Relaxed crystal structures

KBaBiHgO6 (F-43m), relaxed in r2SCAN:
{"group": "F-43m", "cell": {"a": 8.439}, "sites": [["Ba", "4c", 0.25, 0.25, 0.25], ["K", "4d", 0.75, 0.75, 0.75], ["Hg", "4b", 0.5, 0.5, 0.5], ["Bi", "4a", 0, 0, 0], ["O", "24f", 0.248, 0, 0]]}

KBaBiHgO6 (I-4m2), relaxed in r2SCAN:
{"group": "I-4m2", "cell": {"a": 5.865, "c": 8.975}, "sites": [["Bi", "2a", 0, 0, 0], ["Hg", "2b", 0, 0, 0.5], ["Ba", "2c", 0, 0.5, 0.25], ["K", "2d", 0, 0.5, 0.75], ["O", "4e", 0, 0, 0.2213], ["O", "8g", 0.2583, 0.2583, 0]]}

Li2BaBiF6 (Fm-3m), relaxed in r2SCAN:
{"group": "Fm-3m", "cell": {"a": 7.887}, "sites": [["Bi", "4a", 0, 0, 0], ["Ba", "4b", 0.5, 0.5, 0.5], ["Li", "8c", 0.25, 0.25, 0.25], ["F", "24d", 0, 0.25, 0.25]]}

Ba3BiN6 (Pm-3), relaxed in r2SCAN:
{"group": "Pm-3", "cell": {"a": 6.788}, "sites": [["Bi", "1b", 0.5, 0.5, 0.5], ["Ba", "3c", 0, 0.5, 0.5], ["N", "6f", 0.0853, 0, 0.5]]}

Ba3BiN4 (Immm), relaxed in r2SCAN:
{"group": "Immm", "cell": {"a": 4.374, "b": 13.68, "c": 6.783}, "sites": [["Bi", "2a", 0, 0, 0], ["Ba", "2c", 0.5, 0.5, 0], ["Ba", "4h", 0, 0.3056, 0.5], ["N", "8l", 0, 0.336, 0.0904]]}

BaSrBiZnO6 (F-43m), relaxed in r2SCAN:
{"group": "F-43m", "cell": {"a": 8.207}, "sites": [["Ba", "4c", 0.25, 0.25, 0.25], ["Sr", "4d", 0.75, 0.75, 0.75], ["Zn", "4b", 0.5, 0.5, 0.5], ["Bi", "4a", 0, 0, 0], ["O", "24f", 0.2532, 0, 0]]}
